Relaxed surfaces of TiZr7Ba8O24 (Pm-3m)

Miller indices refer to the conventional cell with roughly a = 8.4 Å. A slab's termination, or an adsorbate's site, needn't be the most stable one. Unless it was free, the lattice is the bulk crystal's, which may come from another functional.

A (100) slab (16 Ba, 48 O, 2 Ti and 14 Zr atoms), relaxed in r2SCAN with the first 40 atoms held:
80
Lattice="8.3595 0 0 0 8.3595 0 0 0 30.4235" pbc="T T F"
Ti 0 0 12.08
O 2.017 0 12.08
Zr 4.18 0 12.08
O 6.342 0 12.08
O 0 2.017 12.08
O 4.18 2.081 12.08
Zr 0 4.18 12.08
O 2.081 4.18 12.08
Zr 4.18 4.18 12.08
O 6.278 4.18 12.08
O 0 6.342 12.08
O 4.18 6.278 12.08
O 0 0 14.097
Ba 2.067 2.067 14.147
Ba 6.293 2.067 14.147
Ba 2.067 6.293 14.147
Ba 6.293 6.293 14.147
O 4.18 0 14.161
O 0 4.18 14.161
O 4.18 4.18 14.164
Zr 0 0 16.26
O 2.081 0 16.26
Zr 4.18 0 16.26
O 6.278 0 16.26
O 0 2.081 16.26
O 4.18 2.084 16.26
Zr 0 4.18 16.26
O 2.084 4.18 16.26
Zr 4.18 4.18 16.26
O 6.275 4.18 16.26
O 0 6.278 16.26
O 4.18 6.275 16.26
O 0 0 18.422
O 4.18 0 18.358
Ba 2.067 2.067 18.372
Ba 6.293 2.067 18.372
O 0 4.18 18.358
O 4.18 4.18 18.355
Ba 2.067 6.293 18.372
Ba 6.293 6.293 18.372
O 4.18 2.085 7.932
O 2.085 4.18 7.932
O 6.274 4.18 7.932
O 4.18 6.274 7.932
O 2.085 0 7.999
Zr 4.18 0 7.986
O 6.275 0 7.999
O 0 2.085 7.999
Zr 0 4.18 7.986
Zr 4.18 4.18 7.98
O 0 6.275 7.999
Zr 0 0 8.059
Ba 2.076 2.076 9.917
Ba 6.283 2.076 9.917
Ba 2.076 6.283 9.917
Ba 6.283 6.283 9.917
O 4.18 0 9.975
O 0 4.18 9.975
O 4.18 4.18 9.963
O 0 0 10.062
Ti 0 0 20.499
O 2.028 0 20.469
Zr 4.18 0 20.491
O 6.331 0 20.469
O 0 2.028 20.469
O 4.18 2.083 20.476
Zr 0 4.18 20.491
O 2.083 4.18 20.476
Zr 4.18 4.18 20.495
O 6.276 4.18 20.476
O 0 6.331 20.469
O 4.18 6.276 20.476
O 0 0 22.373
Ba 2.07 2.07 22.365
Ba 6.29 2.07 22.365
Ba 2.07 6.29 22.365
Ba 6.29 6.29 22.365
O 4.18 0 22.532
O 0 4.18 22.532
O 4.18 4.18 22.533

A (100) slab (16 Ba, 48 O, 2 Ti and 14 Zr atoms), relaxed in r2SCAN with the first 40 atoms held:
80
Lattice="8.3595 0 0 0 8.3595 0 0 0 30.5017" pbc="T T F"
Zr 0 0 12.08
O 2.081 0 12.08
Zr 4.18 0 12.08
O 6.278 0 12.08
O 0 2.081 12.08
O 4.18 2.084 12.08
Zr 0 4.18 12.08
O 2.084 4.18 12.08
Zr 4.18 4.18 12.08
O 6.275 4.18 12.08
O 0 6.278 12.08
O 4.18 6.275 12.08
O 0 0 14.242
O 4.18 0 14.178
Ba 2.067 2.067 14.193
Ba 6.293 2.067 14.193
O 0 4.18 14.178
O 4.18 4.18 14.175
Ba 2.067 6.293 14.193
Ba 6.293 6.293 14.193
Ti 0 0 16.26
O 2.017 0 16.26
Zr 4.18 0 16.26
O 6.342 0 16.26
O 0 2.017 16.26
O 4.18 2.081 16.26
Zr 0 4.18 16.26
O 2.081 4.18 16.26
Zr 4.18 4.18 16.26
O 6.278 4.18 16.26
O 0 6.342 16.26
O 4.18 6.278 16.26
O 0 0 18.277
O 4.18 0 18.341
Ba 2.067 2.067 18.326
Ba 6.293 2.067 18.326
O 0 4.18 18.341
O 4.18 4.18 18.344
Ba 2.067 6.293 18.326
Ba 6.293 6.293 18.326
O 4.18 2.078 7.888
O 2.078 4.18 7.888
Zr 4.18 4.18 7.948
O 6.281 4.18 7.888
O 4.18 6.281 7.888
O 2.005 0 8.024
Zr 4.18 0 7.969
O 6.355 0 8.024
O 0 2.005 8.024
Zr 0 4.18 7.969
O 0 6.355 8.024
Ti 0 0 8.14
O 4.18 0 9.941
Ba 2.077 2.077 9.855
Ba 6.282 2.077 9.855
O 0 4.18 9.941
O 4.18 4.18 9.926
Ba 2.077 6.282 9.855
Ba 6.282 6.282 9.855
O 0 0 9.968
Zr 0 0 20.481
O 2.089 0 20.455
Zr 4.18 0 20.501
O 6.271 0 20.455
O 0 2.089 20.455
O 4.18 2.089 20.486
Zr 0 4.18 20.501
O 2.089 4.18 20.486
Zr 4.18 4.18 20.488
O 6.271 4.18 20.486
O 0 6.271 20.455
O 4.18 6.271 20.486
Ba 2.096 2.096 22.408
Ba 6.264 2.096 22.408
Ba 2.096 6.264 22.408
Ba 6.264 6.264 22.408
O 0 0 22.517
O 4.18 0 22.547
O 0 4.18 22.547
O 4.18 4.18 22.546

A (210) slab (24 Ba, 72 O, 3 Ti and 21 Zr atoms), relaxed in r2SCAN with the first 40 atoms held:
120
Lattice="8.3595 0 0 0 18.6925 0 0 0 26.1765" pbc="T T F"
O 0 12.118 11.638
O 4.18 2.808 11.711
Zr 0 7.477 11.703
O 2.081 7.477 11.703
Zr 4.18 7.477 11.703
O 6.278 7.477 11.703
O 4.18 12.146 11.696
Zr 0 16.823 11.703
O 2.084 16.823 11.703
Zr 4.18 16.823 11.703
O 6.275 16.823 11.703
O 0 2.836 11.768
Ba 2.067 0.965 12.648
Ba 6.293 0.965 12.648
O 4.18 5.6 12.642
Ba 2.067 10.291 12.607
Ba 6.293 10.291 12.607
O 0 14.946 12.642
O 4.18 14.949 12.641
O 0 5.543 12.67
Ti 0 3.738 13.573
O 2.017 3.738 13.573
Zr 4.18 3.738 13.573
O 6.342 3.738 13.573
O 0 8.408 13.565
O 4.18 8.409 13.568
Zr 0 13.085 13.573
O 2.081 13.085 13.573
Zr 4.18 13.085 13.573
O 6.278 13.085 13.573
O 0 17.762 13.58
O 4.18 17.76 13.578
O 0 1.934 14.475
O 4.18 1.877 14.503
Ba 2.067 6.512 14.497
Ba 6.293 6.512 14.497
O 0 11.223 14.503
O 4.18 11.221 14.505
Ba 2.067 15.878 14.538
Ba 6.293 15.878 14.538
O 2.082 5.83 7.656
O 6.277 5.83 7.656
O 2.087 15.101 7.673
O 6.273 15.101 7.673
Zr 0 5.499 8.078
Zr 4.18 5.514 8.084
Zr 0 14.742 8.1
Zr 4.18 14.819 8.077
O 0 0.569 8.173
O 4.18 0.553 8.177
O 4.18 9.916 8.186
O 0 10.111 8.291
Ba 2.089 17.895 8.85
Ba 6.27 17.895 8.85
Ba 2.072 8.625 8.872
Ba 6.288 8.625 8.872
O 0 3.836 8.963
O 4.18 3.845 8.953
O 0 13.078 8.977
O 4.18 13.157 8.963
O 4.18 6.632 9.648
O 4.18 15.944 9.637
Zr 0 1.769 9.684
Zr 4.18 1.775 9.686
O 0 6.609 9.654
Zr 4.18 11.126 9.705
O 0 15.879 9.668
Ti 0 11.083 9.758
O 2.086 1.854 9.941
O 6.274 1.854 9.941
O 2.03 11.163 9.934
O 6.329 11.163 9.934
O 0 -0.002 10.849
O 0 9.355 10.822
O 4.18 18.69 10.848
Ba 2.054 4.468 10.914
Ba 6.306 4.468 10.914
O 4.18 9.346 10.855
Ba 2.059 13.787 10.851
Ba 6.301 13.787 10.851
O 0 4.753 15.328
Zr 0 0.103 15.437
O 4.18 4.806 15.397
O 0 14.13 15.426
O 4.18 14.122 15.409
Zr 4.18 0.063 15.467
O 2.087 9.275 15.483
O 6.273 9.275 15.483
Zr 0 9.423 15.468
Zr 4.18 9.423 15.459
O 2.083 18.641 15.482
O 6.276 18.641 15.482
O 0 7.532 16.545
O 0 16.815 16.516
O 4.18 7.537 16.578
O 4.18 16.876 16.568
Ba 2.104 2.693 16.862
Ba 6.256 2.693 16.862
Ba 2.075 12.134 16.887
Ba 6.285 12.134 16.887
Ti 0 14.853 17.098
Zr 0 5.455 17.182
Zr 4.18 5.487 17.242
Zr 4.18 14.843 17.22
O 2.031 15.143 17.316
O 6.328 15.143 17.316
O 0 0.727 17.369
O 4.18 0.763 17.37
O 4.18 10.143 17.365
O 0 10.183 17.368
O 2.081 5.831 17.469
O 6.279 5.831 17.469
Ba 2.048 17.762 17.945
Ba 6.312 17.762 17.945
O 0 3.75 18.044
Ba 2.094 8.48 17.954
Ba 6.266 8.48 17.954
O 4.18 3.768 18.08
O 4.18 13.166 18.142
O 0 13.391 18.062
